Relaxed surfaces of Hg3Pd3Ga3Ir8Al6Cd (Pmm2)

Miller indices refer to the conventional cell with roughly a = 3.0 Å, b = 3.0 Å, c = 40.0 Å. A slab's termination, or an adsorbate's site, needn't be the most stable one. Unless it was free, the lattice is the bulk crystal's, which may come from another functional.

A (001) slab (6 Al, 1 Cd, 3 Ga, 3 Hg, 8 Ir and 3 Pd atoms), relaxed in PBEsol with the first 19 atoms held:
24
Lattice="2.9842 0 0 0 2.9854 0 0 0 51.8835" pbc="T T F"
Pd 1.492 1.493 11.792
Ga 0 0 13.234
Ir 1.492 1.493 14.826
Al 0 0 16.302
Ir 1.492 1.493 17.828
Al 0 0 19.315
Ir 1.492 1.493 20.822
Al 0 0 22.317
Ir 1.492 1.493 23.819
Ga 0 0 25.348
Ir 1.492 1.493 26.876
Al 0 0 28.379
Ir 1.492 1.493 29.873
Al 0 0 31.382
Ir 1.492 1.493 32.868
Al 0 0 34.399
Ir 1.492 1.493 35.877
Ga 0 0 37.484
Pd 1.492 1.493 38.947
Hg 0 1.493 6.982
Hg 0 0 9.712
Cd 0 0 40.931
Pd 1.492 1.493 42.791
Hg 0 0 44.709

A (111) slab (30 Al, 5 Cd, 15 Ga, 15 Hg, 40 Ir and 15 Pd atoms), relaxed in PBEsol with the first 43 atoms held:
120
Lattice="4.2211 0 0 -2.1098 40.1556 0 0 0 24.6472" pbc="T T F"
Al 2.11 24.091 10.435
Ir -0.001 25.575 10.513
Al 2.11 27.103 10.593
Ir -0.001 28.58 10.671
Ga 2.11 30.184 10.755
Pd -0.001 31.645 10.832
Cd 2.11 33.626 10.936
Pd -0.001 35.471 11.034
Hg 2.11 37.384 11.134
Hg -0.002 2.378 11.405
Pd 2.109 4.417 11.513
Ga -0.002 5.857 11.588
Ir 2.109 7.446 11.672
Al -0.002 8.921 11.75
Ir 2.109 10.444 11.83
Al -0.002 11.929 11.908
Ir 2.109 13.434 11.987
Al -0.002 14.927 12.066
Ir 2.109 16.427 12.145
Ga -0.002 17.954 12.225
Ir 2.109 19.48 12.305
Hg 1.054 39.921 12.325
Al -0.002 20.981 12.384
Ir 2.109 22.473 12.463
Al -0.002 23.98 12.542
Ir 2.109 25.464 12.62
Al -0.002 26.992 12.701
Ir 2.109 28.469 12.779
Ga -0.002 30.073 12.863
Pd 2.109 31.534 12.94
Cd -0.002 33.515 13.044
Pd 2.109 35.36 13.141
Hg -0.002 37.273 13.242
Hg 2.108 2.267 13.513
Pd -0.002 4.306 13.62
Ga 2.108 5.746 13.696
Ir -0.002 7.335 13.78
Al 2.108 8.81 13.857
Ir -0.002 10.333 13.937
Al 2.108 11.819 14.016
Ir -0.002 13.323 14.095
Al 2.108 14.816 14.173
Ir -0.002 16.316 14.252
Hg -0.022 3.207 6.937
Ga -0.011 6.537 7.011
Pd 2.085 5.002 7.258
Al -0.005 9.302 7.403
Ir 2.105 7.823 7.537
Al -0.004 12.218 7.572
Ir 2.106 10.726 7.725
Al -0.003 15.22 7.745
Ga -0.002 18.217 7.678
Ir 2.107 13.702 7.872
Ir 2.108 16.711 8.024
Al -0.002 21.198 8.064
Hg 1.084 40.071 8.079
Ir 2.109 19.682 8.181
Al -0.001 24.214 8.197
Ir 2.109 22.703 8.352
Al -0.001 27.192 8.351
Ga 0 30.109 8.364
Ir 2.11 25.697 8.509
Ir 2.109 28.68 8.667
Hg 0.048 37.289 8.71
Pd 2.112 31.628 8.782
Cd 0.011 33.625 8.753
Hg 2.114 2.611 9.12
Pd 2.141 35.508 9.072
Pd -0.003 4.638 9.411
Ga 2.107 6.12 9.441
Ir -0.003 7.603 9.624
Al 2.108 9.101 9.643
Ir -0.003 10.589 9.776
Al 2.108 12.086 9.784
Ir -0.002 13.567 9.926
Al 2.109 15.077 9.929
Ir -0.002 16.552 10.093
Ga 2.109 18.082 10.088
Ir -0.002 19.596 10.248
Al 2.109 21.089 10.248
Hg -1.028 40.015 10.182
Ir -0.001 22.588 10.399
Ga 2.109 17.833 14.365
Ir -0.002 19.361 14.361
Al 2.109 20.844 14.521
Ir -0.001 22.35 14.527
Hg -1.165 39.934 14.549
Al 2.11 23.839 14.668
Ir -0.001 25.329 14.675
Al 2.111 26.828 14.805
Ir 0.001 28.312 14.818
Ga 2.112 29.832 14.975
Pd 0.004 31.298 15.062
Cd 2.123 33.253 15.131
Pd 0.024 35.209 15.205
Hg 2.134 37.247 15.358
Pd 2.08 4.419 15.747
Ir 2.102 7.29 15.802
Hg -0.062 2.522 15.946
Ir 2.106 10.231 15.946
Ga -0.016 5.904 16.137
Al -0.007 8.761 16.121
Ir 2.107 13.221 16.106
Al -0.004 11.706 16.264
Ir 2.108 16.234 16.275
Al -0.003 14.718 16.405
Ir 2.109 19.219 16.428
Ir 2.11 22.235 16.581
Al -0.001 20.712 16.704
Ir 2.111 25.224 16.726
Hg 0.886 39.944 16.735
Ga -0.002 17.708 16.77
Al 0 23.728 16.881
Ir 2.113 28.17 16.886
Al 0.001 26.683 17.03
Pd 2.117 31.102 17.077
Pd 2.149 35.054 17.101
Ga 0.003 29.553 17.342
Cd 0.02 33.123 17.26
Hg 0.041 36.85 17.512

A (001) slab (6 Al, 1 Cd, 3 Ga, 3 Hg, 8 Ir and 3 Pd atoms), relaxed in PBEsol with the first 19 atoms held:
24
Lattice="2.9842 0 0 0 2.9854 0 0 0 51.9192" pbc="T T F"
Ir 1.492 1.493 12.265
Al 0 0 13.742
Ir 1.492 1.493 15.267
Al 0 0 16.754
Ir 1.492 1.493 18.261
Al 0 0 19.756
Ir 1.492 1.493 21.258
Ga 0 0 22.787
Ir 1.492 1.493 24.315
Al 0 0 25.818
Ir 1.492 1.493 27.312
Al 0 0 28.822
Ir 1.492 1.493 30.308
Al 0 0 31.838
Ir 1.492 1.493 33.316
Ga 0 0 34.923
Pd 1.492 1.493 36.386
Cd 0 0 38.37
Pd 1.492 1.493 40.218
Hg 0 0 7.06
Pd 1.492 1.493 9.163
Ga 0 0 10.645
Hg 0 0 42.132
Hg 0 1.493 44.87

A (112) slab (30 Al, 5 Cd, 15 Ga, 15 Hg, 40 Ir and 15 Pd atoms), relaxed in PBEsol with the first 50 atoms held:
120
Lattice="4.2211 0 0 0.0016 40.3216 0 0 0 26.4339" pbc="T T F"
Ir 4.22 19.4 11.082
Al 2.11 20.894 11.239
Hg 4.22 2.148 11.388
Ir 4.22 22.38 11.396
Pd 2.109 4.177 11.602
Al 2.11 23.881 11.554
Ir 4.22 25.359 11.709
Ga 4.22 5.612 11.753
Ir 2.109 7.195 11.919
Al 2.11 26.881 11.869
Ir 4.22 28.352 12.024
Al 4.22 8.663 12.074
Ir 2.109 10.18 12.233
Ga 2.11 29.949 12.192
Hg 3.165 39.812 12.169
Pd 4.22 31.404 12.345
Al 4.22 11.659 12.389
Ir 2.109 13.158 12.547
Cd 2.11 33.377 12.553
Al 4.22 14.645 12.703
Pd 4.22 35.215 12.747
Ir 2.109 16.138 12.861
Hg 2.11 37.119 12.947
Ga 4.22 17.659 13.021
Ir 2.109 19.179 13.181
Al 4.22 20.673 13.338
Hg 2.108 1.927 13.487
Ir 2.109 22.159 13.494
Pd 4.219 3.956 13.701
Al 4.22 23.66 13.652
Ir 2.109 25.138 13.808
Ga 2.108 5.391 13.852
Ir 4.219 6.974 14.018
Al 4.22 26.66 13.968
Ir 2.109 28.131 14.123
Al 2.108 8.442 14.173
Ir 4.219 9.959 14.332
Ga 4.22 29.728 14.291
Hg 1.054 39.591 14.268
Pd 2.109 31.183 14.444
Al 2.108 11.438 14.488
Ir 4.219 12.937 14.646
Cd 4.22 33.156 14.652
Al 2.108 14.424 14.802
Pd 2.109 34.994 14.846
Ir 4.219 15.917 14.96
Hg 4.22 36.898 15.046
Ga 2.108 17.438 15.12
Ir 4.219 18.958 15.28
Al 2.108 20.452 15.437
Hg 4.221 3.411 6.811
Ga 4.221 6.605 7.185
Pd 2.108 5.067 7.341
Ir 2.111 7.83 7.808
Al 4.221 9.307 7.751
Al 4.22 12.197 8.073
Ir 2.11 10.704 8.151
Al 4.22 15.175 8.399
Ir 2.109 13.656 8.451
Ga 4.22 18.166 8.485
Ir 2.11 16.644 8.756
Hg 0.021 0.429 9.017
Hg 2.126 2.575 9.003
Al 4.22 21.122 9.016
Ir 2.109 19.607 9.065
Al 4.22 24.131 9.316
Ir 2.11 22.605 9.395
Pd 0.007 4.537 9.497
Ga 2.115 6.002 9.61
Al 4.219 27.097 9.633
Hg 2.079 38.775 9.563
Ir 2.109 25.594 9.714
Ga 4.218 30.008 9.797
Ir 0.001 7.469 9.879
Al 2.111 8.966 9.983
Ir 2.107 28.568 10.032
Ir 4.221 10.441 10.191
Hg 4.21 36.871 10.155
Al 2.11 11.937 10.279
Pd 2.106 31.508 10.303
Cd 4.214 33.484 10.354
Ir 4.22 13.404 10.497
Al 2.109 14.913 10.577
Ir 4.22 16.374 10.817
Pd 2.102 35.319 10.794
Ga 2.11 17.903 10.887
Ir 4.219 21.938 15.548
Pd 2.067 3.923 15.807
Al 2.109 23.418 15.77
Hg 4.154 1.967 15.863
Ir 4.22 24.901 15.855
Ir 2.106 6.803 16.029
Al 2.11 26.39 16.064
Ir 4.221 27.869 16.154
Ga 4.205 5.396 16.283
Ir 2.106 9.746 16.331
Al 4.217 8.263 16.426
Ga 2.111 29.372 16.391
Pd 0.002 30.828 16.54
Hg 3.069 39.513 16.527
Ir 2.108 12.73 16.648
Al 4.217 11.206 16.727
Cd 2.118 32.762 16.696
Pd 0.022 34.73 16.902
Al 4.218 14.214 17.024
Ir 2.109 15.743 16.964
Hg 2.143 36.707 17.226
Ir 2.108 18.712 17.275
Ga 4.219 17.184 17.541
Al 4.219 20.19 17.648
Ir 2.109 21.711 17.588
Ir 2.11 24.688 17.898
Al 4.22 23.184 17.974
Ir 2.112 27.622 18.215
Al 4.222 26.128 18.277
Pd 2.115 30.522 18.563
Ga 0.002 28.964 18.76
Pd 2.122 34.335 18.805
Cd 0.008 32.447 18.867
Hg 0.013 35.876 19.51

A (113) slab (30 Al, 5 Cd, 15 Ga, 15 Hg, 40 Ir and 15 Pd atoms), relaxed in PBEsol with the first 60 atoms held:
120
Lattice="4.2211 0 0 -2.1081 40.5969 0 0 0 28.1688" pbc="T T F"
Pd 2.109 3.93 11.678
Ga 2.11 17.649 11.707
Pd 2.111 31.411 11.744
Ga -0.002 5.354 11.903
Ir -0.001 19.159 11.946
Hg 1.056 39.816 12.002
Cd 0 33.37 12.053
Ir 2.109 6.926 12.151
Al 2.11 20.643 12.18
Pd 2.111 35.195 12.341
Al -0.002 8.385 12.381
Ir -0.001 22.119 12.413
Ir 2.109 9.892 12.619
Al 2.11 23.61 12.649
Hg 0 37.087 12.64
Al -0.002 11.361 12.851
Ir -0.001 25.077 12.88
Ir 2.109 12.849 13.086
Al 2.11 26.589 13.119
Al -0.002 14.326 13.319
Ir -0.001 28.05 13.35
Hg 2.108 1.584 13.444
Ir 2.109 15.81 13.554
Ga 2.11 29.636 13.6
Pd -0.002 3.6 13.763
Ga -0.002 17.32 13.792
Pd -0.001 31.082 13.828
Ga 2.108 5.025 13.988
Ir 2.109 18.83 14.03
Cd 2.11 33.041 14.138
Hg -1.056 39.487 14.087
Ir -0.002 6.597 14.236
Al -0.002 20.314 14.265
Pd -0.001 34.866 14.426
Al 2.108 8.056 14.466
Ir 2.109 21.79 14.498
Ir -0.002 9.563 14.704
Al -0.002 23.28 14.733
Hg 2.11 36.758 14.725
Al 2.108 11.032 14.936
Ir 2.109 24.748 14.965
Ir -0.002 12.52 15.171
Al -0.002 26.26 15.204
Al 2.108 13.997 15.404
Ir 2.109 27.72 15.434
Hg -0.003 1.255 15.529
Ir -0.002 15.48 15.638
Ga -0.002 29.307 15.685
Pd 2.107 3.271 15.847
Ga 2.108 16.991 15.877
Pd 2.109 30.752 15.913
Ga -0.003 4.696 16.072
Ir -0.002 18.5 16.115
Cd -0.002 32.712 16.223
Hg 1.054 39.158 16.172
Ir 2.107 6.268 16.32
Al 2.108 19.984 16.35
Pd 2.109 34.537 16.511
Al -0.003 7.727 16.551
Ir -0.002 21.461 16.583
Hg 0.004 3.512 6.619
Pd 2.101 5.097 7.414
Ga -0.007 6.596 7.37
Hg 3.947 0.756 7.573
Ir 2.105 7.808 8.072
Al -0.004 9.273 8.09
Ir 2.108 10.643 8.569
Al -0.002 12.136 8.566
Hg 2.1 2.653 8.945
Ir 2.108 13.568 9.022
Al -0.002 15.087 9.046
Ga -0.002 18.059 9.3
Ir 2.109 16.532 9.492
Pd 0.001 4.457 9.567
Ga 2.111 5.891 9.756
Hg -0.708 40.375 9.81
Ir 2.109 19.457 9.958
Al -0.001 20.982 9.976
Ir -0.001 7.319 10.128
Al 2.11 8.812 10.306
Ir 2.11 22.451 10.428
Al -0.001 23.979 10.426
Ir -0.002 10.263 10.594
Al 2.109 11.755 10.758
Ir 2.109 25.422 10.901
Al -0.002 26.936 10.908
Ir -0.001 13.203 11.051
Hg -0.041 1.997 11.243
Al 2.109 14.701 11.211
Ga -0.002 29.866 11.237
Ir 2.109 28.398 11.379
Ir -0.001 16.145 11.525
Ir 2.108 9.237 16.688
Al 2.108 22.924 16.841
Hg 0.004 36.46 16.946
Ir -0.002 24.401 16.999
Al -0.002 10.683 17.165
Ir 2.108 12.201 17.16
Al 2.108 25.877 17.282
Ir -0.002 27.347 17.449
Al -0.002 13.662 17.615
Ir 2.108 15.191 17.629
Ga 2.107 28.837 17.758
Pd -0.004 30.277 17.986
Ir 2.108 18.146 18.096
Cd 2.107 32.169 18.249
Ga -0.002 16.601 18.277
Al -0.002 19.599 18.551
Ir 2.108 21.125 18.578
Pd 0 34.048 18.604
Al -0.002 22.58 19.041
Ir 2.109 24.084 19.03
Hg 2.115 35.812 19.048
Al -0.002 25.501 19.479
Ir 2.108 26.996 19.492
Pd 2.109 29.851 20.003
Ga -0.002 28.292 20.117
Cd -0.003 31.626 20.5
Pd 2.106 33.404 20.564
Hg -0.003 34.88 21.366

A (110) slab (30 Al, 5 Cd, 15 Ga, 15 Hg, 40 Ir and 15 Pd atoms), relaxed in PBEsol with the first 48 atoms held:
120
Lattice="4.2211 0 0 0 40.1001 0 0 0 23.8776" pbc="T T F"
Hg 1.054 0.043 10.356
Hg 4.22 2.604 11.411
Pd 2.109 4.645 11.411
Ga 4.22 6.087 11.411
Ir 2.109 7.679 11.411
Al 4.22 9.155 11.411
Ir 2.109 10.681 11.411
Al 4.22 12.168 11.411
Ir 2.109 13.675 11.411
Al 4.22 15.17 11.411
Ir 2.109 16.672 11.411
Ga 4.22 18.201 11.411
Ir 2.109 19.729 11.411
Al 4.22 21.232 11.411
Ir 2.109 22.726 11.411
Al 4.22 24.235 11.411
Ir 2.109 25.721 11.411
Al 4.22 27.252 11.411
Ir 2.109 28.73 11.411
Ga 4.22 30.337 11.411
Pd 2.109 31.8 11.411
Cd 4.22 33.784 11.411
Pd 2.109 35.632 11.411
Hg 4.22 37.547 11.411
Hg 3.164 0.043 12.466
Hg 2.108 2.604 13.522
Pd 4.219 4.645 13.522
Ga 2.108 6.087 13.522
Ir 4.219 7.679 13.522
Al 2.108 9.155 13.522
Ir 4.219 10.681 13.522
Al 2.108 12.168 13.522
Ir 4.219 13.675 13.522
Al 2.108 15.17 13.522
Ir 4.219 16.672 13.522
Ga 2.108 18.201 13.522
Ir 4.219 19.729 13.522
Al 2.108 21.232 13.522
Ir 4.219 22.726 13.522
Al 2.108 24.235 13.522
Ir 4.219 25.721 13.522
Al 2.108 27.252 13.522
Ir 4.219 28.73 13.522
Ga 2.108 30.337 13.522
Pd 4.219 31.8 13.522
Cd 2.108 33.784 13.522
Pd 4.219 35.632 13.522
Hg 2.108 37.547 13.522
Ga 4.201 6.488 6.829
Ga 4.219 18.212 6.849
Hg 4.192 3.114 6.935
Ga 4.215 30.062 6.907
Al 4.212 9.287 7.048
Al 4.216 12.219 7.063
Al 4.218 15.226 7.078
Al 4.218 21.201 7.08
Al 4.219 24.224 7.064
Al 4.217 27.185 7.071
Hg 4.182 37.311 7.057
Pd 2.072 4.967 7.157
Cd 4.199 33.618 7.162
Ir 2.098 7.822 7.271
Ir 2.104 10.735 7.297
Ir 2.107 13.716 7.286
Ir 2.108 16.73 7.28
Ir 2.107 19.698 7.279
Ir 2.108 22.718 7.285
Ir 2.108 25.712 7.299
Ir 2.105 28.666 7.296
Pd 2.101 31.601 7.266
Pd 2.071 35.513 7.426
Hg 3.493 0.192 7.871
Hg 2.094 2.666 9.111
Hg 2.092 37.632 9.243
Pd 4.204 4.757 9.289
Ga 2.101 6.229 9.259
Al 2.106 9.219 9.3
Al 2.107 12.207 9.281
Ir 4.218 13.695 9.345
Al 2.108 15.201 9.268
Ga 2.109 18.208 9.268
Al 2.108 21.217 9.266
Ir 4.219 22.72 9.344
Al 2.108 24.215 9.279
Al 2.107 27.206 9.301
Ga 2.105 30.213 9.295
Pd 4.213 31.686 9.278
Cd 2.096 33.638 9.323
Pd 4.194 35.582 9.335
Ir 4.214 7.725 9.36
Ir 4.217 10.714 9.351
Ir 4.219 16.683 9.354
Ir 4.219 19.729 9.352
Ir 4.219 25.7 9.351
Ir 4.217 28.687 9.365
Hg 0.435 39.665 14.923
Ir 2.126 7.779 15.546
Ir 2.115 10.703 15.532
Ir 2.11 13.691 15.534
Ir 2.109 16.715 15.533
Ir 2.109 19.702 15.533
Ir 2.108 22.731 15.534
Ir 2.108 25.737 15.53
Ir 2.109 28.723 15.528
Pd 2.106 35.489 15.498
Pd 2.106 31.671 15.569
Pd 2.181 4.953 15.674
Cd 4.218 33.625 15.717
Al 0.01 9.25 15.795
Al 0.002 12.19 15.776
Al 4.221 15.204 15.756
Al 4.219 21.212 15.755
Al 4.219 24.24 15.773
Al 4.219 27.222 15.767
Ga 4.218 30.129 15.908
Ga 0.034 6.435 15.985
Ga 4.219 18.208 15.956
Hg 2.422 1.189 16.144
Hg 0.132 3.228 16.105
Hg 4.205 37.051 16.11

A (111) slab (30 Al, 5 Cd, 15 Ga, 15 Hg, 40 Ir and 15 Pd atoms), relaxed in PBEsol with the first 45 atoms held:
120
Lattice="4.2211 0 0 -2.1098 40.1556 0 0 0 24.814" pbc="T T F"
Al -0.002 14.927 10.427
Ir 2.109 16.427 10.506
Ga -0.002 17.954 10.586
Ir 2.109 19.48 10.667
Al -0.002 20.981 10.746
Hg 1.054 39.921 10.686
Ir 2.109 22.473 10.824
Al -0.002 23.98 10.903
Ir 2.109 25.464 10.982
Al -0.002 26.992 11.062
Ir 2.109 28.469 11.14
Ga -0.002 30.073 11.224
Pd 2.109 31.534 11.301
Cd -0.002 33.515 11.405
Pd 2.109 35.36 11.502
Hg -0.002 37.273 11.603
Hg 2.108 2.267 11.874
Pd -0.002 4.306 11.981
Ga 2.108 5.746 12.057
Ir -0.002 7.335 12.141
Al 2.108 8.81 12.218
Ir -0.002 10.333 12.299
Al 2.108 11.819 12.377
Ir -0.002 13.323 12.456
Al 2.108 14.816 12.535
Ir -0.002 16.316 12.614
Ga 2.108 17.843 12.694
Ir -0.002 19.369 12.774
Hg -1.057 39.81 12.793
Al 2.108 20.87 12.853
Ir -0.002 22.362 12.932
Al 2.108 23.869 13.011
Ir -0.002 25.353 13.089
Al 2.108 26.882 13.17
Ir -0.002 28.358 13.247
Ga 2.108 29.962 13.332
Pd -0.002 31.423 13.409
Cd 2.108 33.404 13.513
Pd -0.002 35.249 13.61
Hg 2.108 37.162 13.711
Hg -0.003 2.157 13.982
Pd 2.107 4.195 14.089
Ga -0.003 5.635 14.165
Ir 2.107 7.224 14.249
Al -0.003 8.699 14.326
Cd -0.02 33.757 7.307
Hg -0.015 37.399 7.325
Hg 2.075 3.025 7.422
Ga 2.086 6.386 7.501
Pd 2.084 35.551 7.607
Pd -0.048 4.852 7.748
Al 2.099 9.169 7.869
Ir -0.016 7.695 8.014
Al 2.103 12.095 8.036
Hg 1.394 0.109 8.207
Ir -0.009 10.601 8.19
Al 2.106 15.084 8.202
Ga 2.108 18.09 8.16
Ir -0.006 13.575 8.344
Ir -0.003 16.578 8.5
Al 2.108 21.082 8.513
Ir -0.002 19.56 8.656
Al 2.108 24.093 8.655
Ir -0.003 22.582 8.814
Al 2.108 27.068 8.821
Ga 2.106 30.001 8.834
Ir -0.003 25.575 8.975
Ir -0.002 28.552 9.133
Pd -0.009 31.487 9.177
Cd 2.098 33.436 9.307
Pd -0.021 35.449 9.485
Hg 2.116 37.525 9.507
Hg -0.029 2.467 9.595
Pd 2.084 4.532 9.871
Ga -0.015 6.002 9.914
Ir 2.102 7.491 10.095
Al -0.007 8.985 10.115
Ir 2.105 10.473 10.241
Al -0.005 11.961 10.255
Ir 2.107 13.444 10.393
Ir 2.109 10.232 14.353
Al -0.002 11.725 14.501
Ir 2.109 13.221 14.519
Al -0.002 14.722 14.675
Ir 2.109 16.211 14.669
Ga -0.002 17.728 14.834
Ir 2.109 19.255 14.828
Al -0.002 20.734 14.993
Ir 2.109 22.24 14.994
Al -0.002 23.725 15.137
Ir 2.109 25.216 15.139
Al -0.002 26.706 15.262
Ir 2.108 28.213 15.283
Hg 0.402 39.207 15.252
Ga -0.003 29.728 15.411
Pd 2.107 31.281 15.535
Pd 2.105 35.013 15.582
Cd -0.006 33.177 15.849
Pd 0.064 4.407 16.269
Ir 0.014 7.227 16.276
Hg -0.019 36.551 16.275
Ir 0.005 10.144 16.399
Hg 0.283 0.636 16.526
Hg 2.231 2.671 16.63
Ga 2.141 5.862 16.65
Al 2.12 8.688 16.58
Ir 0.001 13.126 16.572
Al 2.114 11.616 16.714
Ir -0.001 16.138 16.741
Al 2.111 14.624 16.862
Ir -0.002 19.105 16.897
Ir -0.002 22.122 17.05
Ga 2.109 17.6 17.245
Al 2.108 20.602 17.175
Ir -0.002 25.099 17.192
Ir -0.003 28.006 17.339
Al 2.108 23.607 17.355
Al 2.108 26.539 17.506
Pd -0.003 30.852 17.508
Ga 2.108 29.43 17.766

A (112) slab (30 Al, 5 Cd, 15 Ga, 15 Hg, 40 Ir and 15 Pd atoms), relaxed in PBEsol with the first 43 atoms held:
120
Lattice="4.2211 0 0 0.0016 40.3216 0 0 0 24.7149" pbc="T T F"
Ir 4.219 9.959 10.441
Al 2.108 11.438 10.596
Pd 2.109 31.183 10.553
Ir 4.219 12.937 10.754
Cd 4.22 33.156 10.76
Al 2.108 14.424 10.911
Pd 2.109 34.994 10.954
Ir 4.219 15.917 11.068
Ga 2.108 17.438 11.228
Hg 4.22 36.898 11.154
Ir 4.219 18.958 11.388
Al 2.108 20.452 11.545
Hg 4.218 1.706 11.694
Ir 4.219 21.939 11.702
Pd 2.107 3.736 11.908
Al 2.108 23.439 11.86
Ir 4.219 24.917 12.015
Ga 4.218 5.17 12.059
Ir 2.107 6.753 12.225
Al 2.108 26.439 12.175
Ir 4.219 27.91 12.33
Al 4.218 8.221 12.38
Ir 2.107 9.738 12.54
Ga 2.108 29.507 12.498
Hg 3.164 39.37 12.476
Al 4.218 11.217 12.695
Pd 4.219 30.962 12.652
Ir 2.107 12.716 12.853
Cd 2.108 32.935 12.859
Al 4.218 14.203 13.01
Pd 4.219 34.773 13.053
Ir 2.107 15.696 13.167
Ga 4.218 17.217 13.327
Hg 2.108 36.677 13.253
Ir 2.107 18.737 13.487
Al 4.218 20.231 13.644
Hg 2.106 1.485 13.793
Ir 2.107 21.718 13.801
Pd 4.217 3.515 14.007
Al 4.218 23.218 13.959
Ir 2.107 24.696 14.114
Ga 2.106 4.949 14.158
Al 4.218 26.218 14.274
Hg 4.175 2.63 7.323
Ir 4.219 19.672 7.34
Al 2.108 20.979 7.316
Ga 4.198 6.019 7.543
Ir 4.219 22.48 7.644
Al 2.108 23.972 7.557
Pd 2.061 4.47 7.721
Ir 4.219 25.408 7.939
Al 2.108 26.887 7.854
Al 4.212 8.792 8.029
Ga 2.11 29.774 8.033
Ir 2.097 7.304 8.108
Hg 3.315 39.931 8.114
Ir 4.219 28.329 8.248
Al 4.216 11.691 8.346
Ir 2.105 10.203 8.432
Pd 0.002 31.267 8.535
Cd 2.118 33.275 8.595
Al 4.217 14.639 8.691
Ir 2.107 13.146 8.751
Ga 4.218 17.595 8.757
Hg 2.162 36.98 8.766
Pd 0.023 35.148 9.001
Ir 2.108 16.129 9.068
Ir 2.108 19.125 9.319
Hg 2.079 2.065 9.488
Al 4.218 20.677 9.483
Ir 2.108 22.193 9.658
Pd 4.199 4.068 9.815
Al 4.219 23.698 9.768
Ga 2.098 5.536 9.935
Ir 2.108 25.155 9.978
Al 4.219 26.657 10.082
Ir 4.213 7.006 10.183
Al 2.105 8.491 10.276
Ir 2.109 28.128 10.305
Hg 1.148 39.554 10.272
Ga 4.219 29.662 10.393
Ir 4.216 6.528 14.251
Ir 2.109 27.666 14.362
Al 2.106 8.013 14.47
Ir 4.216 9.52 14.581
Ga 4.22 29.176 14.597
Hg 0.947 39.272 14.709
Al 2.106 10.992 14.8
Pd 2.112 30.629 14.759
Ir 4.217 12.494 14.896
Cd 0.01 32.574 14.928
Al 2.107 13.972 15.102
Pd 2.135 34.516 15.108
Ir 4.217 15.477 15.187
Hg 0.028 36.534 15.369
Ir 4.218 18.512 15.551
Ga 2.107 17.117 15.676
Ir 4.218 21.513 15.81
Al 2.107 20.013 15.895
Pd 2.079 3.491 16.119
Ir 4.219 24.494 16.112
Hg 4.149 1.573 16.224
Al 2.108 22.996 16.195
Ir 2.099 6.366 16.308
Ir 0.001 27.429 16.428
Al 2.11 25.942 16.502
Ga 4.204 4.961 16.563
Ir 2.103 9.292 16.616
Al 4.211 7.823 16.691
Pd 0.004 30.341 16.764
Ir 2.105 12.227 16.937
Hg 2.999 39.092 16.893
Al 4.215 10.735 17.024
Ga 2.112 28.781 16.959
Pd 0.037 34.258 17
Cd 2.129 32.334 17.063
Ir 2.106 15.165 17.23
Al 4.216 13.66 17.314
Ga 4.217 16.649 17.516
Hg 2.149 36.026 17.509
